Relaxed structures: Fd-3m La2Zr2O7(110) on C2/m SrBi2O4(100)

1 cell of La2Zr2O7(110) on 3 of SrBi2O4(100), with [1-10] along [011]; the film is strained by −1.5% and −3.1% in the plane and +1.9% along its normal. The learned potential PET-MAD placed the film on the substrate, for up to three pairs of terminations. DFT then relaxed up to 6 Å on each side of the interface, with the rest of the substrate held and the rest of the film rigid, and the same atoms of each slab alone.

The interface (24 Bi, 20 La, 118 O, 12 Sr and 20 Zr atoms), relaxed in r2SCAN+rVV10:
194
Lattice="4.3374 6.0357 0 -8.6748 6.0357 0 0 0 51.84" pbc="T T F"
Bi -2.168 3.102 6.692
Bi 2.169 3.102 6.692
Bi -2.168 9.137 6.692
O -4.334 3.734 6.99
O 0.003 3.734 6.99
O -6.504 5.21 7.037
O -2.167 5.21 7.037
O 2.171 5.21 7.037
O -4.334 9.77 6.99
Bi -4.338 5.894 7.118
Bi -0.001 5.894 7.118
Bi -4.338 11.93 7.118
O -2.166 2.382 8.587
O -6.504 8.418 8.587
O -2.166 8.418 8.587
O -4.337 5.843 9.131
O 0.001 5.843 9.131
O -4.337 11.879 9.131
Sr -4.336 3.428 9.751
Sr 0.001 3.428 9.751
Sr -4.336 9.464 9.751
Sr -6.505 6.593 10.273
Sr -2.167 6.593 10.273
Sr 2.17 6.593 10.273
O -2.169 4.189 10.901
O 2.169 4.189 10.901
O -2.169 10.224 10.901
O 0 1.597 11.44
O -4.337 7.633 11.44
O 0 7.633 11.44
Bi -2.169 4.112 12.915
Bi 2.169 4.112 12.915
Bi -2.169 10.148 12.915
O -4.337 4.797 13.062
O 0 4.797 13.062
O -6.506 6.28 13.068
O -2.169 6.28 13.068
O 2.169 6.28 13.068
O -4.337 10.832 13.062
Bi 0 0.891 13.355
Bi -4.337 6.927 13.355
Bi 0 6.927 13.355
Bi -4.337 3.786 16.243
Bi 0 3.786 16.243
Bi -4.337 9.822 16.243
O -2.169 4.433 16.53
O 2.169 4.433 16.53
O -4.337 5.916 16.536
O 0 5.916 16.536
O -2.169 10.468 16.53
O -4.337 11.951 16.536
Bi -6.506 6.6 16.682
Bi -2.169 6.6 16.682
Bi 2.169 6.6 16.682
O -4.337 3.08 18.157
O 0 3.08 18.157
O -4.337 9.115 18.157
O -6.499 6.497 18.698
O 2.178 6.471 18.678
O -2.188 6.572 18.69
Sr -2.143 4.145 19.314
Sr -2.156 10.112 19.333
Sr 2.128 4.119 19.362
Sr -0.012 1.192 19.809
Sr 0.011 7.29 19.808
Sr -4.339 7.286 19.868
O -4.312 4.868 20.457
O -4.321 10.829 20.474
O -0.096 5.004 20.602
O -2.235 2.25 20.842
O -6.489 8.347 21.067
O -2.014 8.223 21.169
O 2.167 5.608 22.434
O 0.041 0.939 22.526
Bi -4.428 4.729 22.456
Bi -4.38 10.844 22.484
Bi 0.109 4.792 22.636
O -6.535 5.447 22.552
O -4.345 6.894 22.56
Bi -2.04 1.676 22.817
Bi -6.495 7.561 22.941
O -2.191 5.354 23.077
Bi -2.263 7.553 23.104
O 0.019 6.929 23.318
O 0.159 4.835 25.342
O -2.145 1.492 25.368
La -2.287 4.251 25.511
Zr 0.236 6.913 25.57
O -0.135 8.979 25.887
O -1.85 6.605 25.968
O -4.146 5.46 26.888
O -2.839 9.079 27.292
La -1.022 1.007 27.41
O -1.284 3.443 27.414
La 1.116 3.981 27.41
Zr -5.362 3.927 27.462
O 3.226 4.792 27.475
O 0.753 6.527 27.508
Zr -3.114 7.1 27.515
O -7.332 7.617 27.46
O -4.389 3.064 28.977
O -6.28 4.984 29.025
O -1.96 6.478 29.02
O -4.449 7.574 29.035
Zr -6.49 7.053 29.271
La -4.32 10.085 29.305
Zr 0.084 7.017 29.398
La -1.993 3.934 29.506
O 0.223 5.022 29.743
O 0.241 0.516 29.767
O 2.017 3.013 29.751
O 2.027 7.528 29.751
Zr -1.032 0.999 31.331
O -0.672 3.018 31.33
La -5.369 4.019 31.332
Zr 1.137 4.018 31.33
O -3.181 4.742 31.332
O 2.949 5.013 31.335
O -5.759 6.567 31.332
La -3.2 7.035 31.331
O -0.643 7.506 31.331
O -3.22 9.326 31.332
O 0.223 0.514 32.948
O 2.037 3.027 32.948
O 2.049 7.521 32.945
O 0.235 5.006 32.95
La -2.115 4.016 33.274
Zr -6.457 7.036 33.274
Zr 0.053 7.035 33.273
La -4.285 10.052 33.275
O -6.272 5.005 33.599
O -1.946 6.55 33.602
O -4.459 7.516 33.605
O -0.132 9.064 33.599
La -1.032 0.999 35.217
O -1.051 3.29 35.218
Zr -5.37 4.018 35.216
La 1.137 4.019 35.218
O 3.325 4.742 35.218
O -3.558 5.013 35.221
O 0.747 6.567 35.218
Zr -3.201 7.034 35.217
O -7.149 7.506 35.217
O -2.841 9.054 35.216
O -6.271 5.006 36.836
O -1.946 6.55 36.834
O -4.458 7.521 36.831
O -0.132 9.063 36.834
La -2.117 4.017 37.161
Zr -6.453 7.035 37.16
Zr 0.05 7.036 37.161
La -4.284 10.052 37.16
O 0.223 0.515 37.489
O 2.037 3.028 37.485
O 0.234 5.005 37.486
O 2.047 7.516 37.491
Zr -1.032 0.999 39.103
O -0.672 3.018 39.102
La -5.369 4.019 39.104
Zr 1.137 4.018 39.102
O -3.181 4.742 39.104
O 2.949 5.013 39.107
O -5.759 6.567 39.104
La -3.2 7.035 39.103
O -0.643 7.506 39.103
O -3.22 9.326 39.104
O 0.235 0.527 40.666
O 2.013 3.012 40.676
O 0.217 5.014 40.69
O 2.025 7.534 40.672
La -1.987 3.927 40.924
Zr 0.085 7.015 40.993
La -4.321 10.08 41.137
Zr -6.49 7.057 41.154
O -6.284 4.991 41.383
O -1.945 6.492 41.399
O -4.456 7.554 41.401
O -0.068 9.084 41.414
Zr -5.366 3.914 42.934
O 3.202 4.813 42.944
O 0.776 6.53 42.907
Zr -3.087 7.085 42.926
O -1.306 3.446 43.031
O -7.345 7.627 42.974
La -0.99 1.002 43.095
La 1.126 3.964 43.056
O -2.858 9.084 43.081
O -4.089 5.402 43.467
O -1.862 6.596 44.48
O -0.179 8.967 44.503
Zr 0.224 6.906 44.75
La -2.283 4.13 44.902
O -2.222 1.612 45.101
O 0.141 4.888 45.104

The strained slab of Fd-3m La2Zr2O7(110) alone (20 La, 70 O and 20 Zr atoms), relaxed in r2SCAN+rVV10:
110
Lattice="4.3374 6.0357 0 -8.6748 6.0357 0 0 0 33.6" pbc="T T F"
O -2.231 1.629 6.91
O 0.124 4.9 6.91
La -2.276 4.139 7.115
Zr 0.221 6.916 7.255
O -1.872 6.602 7.527
O -0.182 8.983 7.502
O -4.097 5.412 8.534
La -0.997 1.005 8.917
O -2.858 9.087 8.921
O -1.278 3.432 8.988
La 1.129 3.974 8.952
O -7.337 7.625 9.038
Zr -5.375 3.929 9.071
O 3.212 4.81 9.053
O 0.773 6.539 9.097
Zr -3.1 7.094 9.083
O -6.289 4.991 10.634
O -1.949 6.487 10.603
O -4.454 7.564 10.617
O -0.063 9.096 10.586
Zr -6.492 7.06 10.861
La -4.324 10.086 10.886
Zr 0.079 7.024 11.02
La -2.004 3.941 11.086
O 0.229 0.528 11.34
O 2.012 3.023 11.328
O 0.218 5.024 11.319
O 2.019 7.538 11.338
Zr -1.038 1.004 12.912
O -0.678 3.024 12.911
La -5.375 4.025 12.913
Zr 1.131 4.024 12.912
O -3.186 4.747 12.914
O 2.943 5.019 12.916
O -5.764 6.573 12.914
La -3.206 7.041 12.912
O -0.648 7.512 12.912
O -3.225 9.332 12.913
O 0.217 0.52 14.53
O 2.031 3.033 14.53
O 0.229 5.011 14.532
O 2.043 7.527 14.527
La -2.12 4.022 14.855
Zr -6.462 7.042 14.856
Zr 0.047 7.041 14.855
La -4.291 10.058 14.856
O -6.277 5.011 15.181
O -1.951 6.556 15.184
O -4.465 7.521 15.187
O -0.137 9.07 15.181
La -1.037 1.005 16.799
O -1.057 3.296 16.8
Zr -5.375 4.024 16.798
La 1.131 4.025 16.8
O 3.32 4.747 16.8
O -3.563 5.019 16.802
O 0.742 6.573 16.8
Zr -3.206 7.04 16.798
O -7.154 7.512 16.799
O -2.846 9.06 16.797
O -6.277 5.011 18.418
O -1.952 6.555 18.416
O -4.463 7.527 18.413
O -0.138 9.069 18.416
La -2.122 4.022 18.742
Zr -6.459 7.041 18.741
Zr 0.044 7.042 18.742
La -4.289 10.058 18.741
O 0.218 0.52 19.07
O 2.032 3.034 19.067
O 0.229 5.011 19.067
O 2.042 7.521 19.073
Zr -1.038 1.004 20.685
O -0.678 3.024 20.684
La -5.375 4.025 20.686
Zr 1.131 4.024 20.684
O -3.186 4.747 20.686
O 2.943 5.019 20.689
O -5.764 6.573 20.686
La -3.206 7.041 20.685
O -0.648 7.512 20.685
O -3.225 9.332 20.686
O 0.23 0.533 22.248
O 2.008 3.018 22.258
O 0.211 5.02 22.272
O 2.019 7.54 22.254
La -1.992 3.933 22.505
Zr 0.08 7.021 22.574
Zr -6.495 7.063 22.735
La -4.326 10.086 22.719
O -6.289 4.997 22.964
O -1.95 6.498 22.981
O -4.461 7.56 22.983
O -0.073 9.09 22.996
Zr -5.371 3.92 24.515
O 3.197 4.818 24.526
O 0.77 6.535 24.488
Zr -3.092 7.091 24.507
O -1.311 3.451 24.613
La 1.121 3.97 24.638
O -7.35 7.633 24.556
La -0.995 1.008 24.677
O -2.864 9.09 24.663
O -4.094 5.407 25.048
O -1.867 6.602 26.061
O -0.184 8.973 26.085
Zr 0.219 6.912 26.332
La -2.288 4.136 26.484
O -2.228 1.618 26.683
O 0.136 4.894 26.686
